Relaxed structures from a DFT study of a free-standing (010) film of 6 cation layers cut from monoclinic (P21/c) ZrO2; in-plane lattice relaxed, with areas as cut, bare

They can include metastable forms, forms that only their symmetry keeps from distorting, and reference structures, such as a clean host or a free molecule. Many lattices were held, and may come from another functional. Learned potentials proposed many of the starting structures, and made any amorphous part.

A film (24 O and 12 Zr atoms), relaxed in r2SCAN+rVV10 with the lattice free:
36
Lattice="5.1308 -0.0341 0 0.8055 5.1187 0 0 0 29" pbc="T T F"
O 2.584 0.007 7.006
O 0.428 2.565 7.017
Zr 1.515 1.287 8.066
Zr 4.472 3.822 8.063
O 0.023 0.033 8.862
O 2.987 2.545 8.914
O 3.431 5.087 9.622
O 5.539 2.636 9.679
Zr 4.054 1.213 10.483
Zr 1.89 3.882 10.525
O 0.606 0.587 11.408
O 3.198 2.666 11.659
O 3.145 0.164 12.146
O 0.87 3.305 12.252
Zr 1.718 1.505 12.974
Zr 4.355 3.706 13.406
O 5.078 1.692 14.009
O 2.745 2.703 14.417
O 2.342 0.144 14.583
O 5.481 4.251 14.991
Zr 3.953 1.146 15.594
Zr 2.121 4.065 16.026
O 0.468 0.746 16.748
O 3.548 2.724 16.854
O 2.795 0.107 17.341
O 1.009 3.147 17.592
Zr 1.487 1.323 18.475
Zr 4.457 3.772 18.517
O 5.137 0.077 19.321
O 3.029 2.528 19.378
O 2.585 -0.014 20.086
O 0.425 2.593 20.138
Zr 4.069 1.263 20.937
Zr 1.918 3.847 20.934
O 0.026 0.006 21.983
O 2.987 2.567 21.994
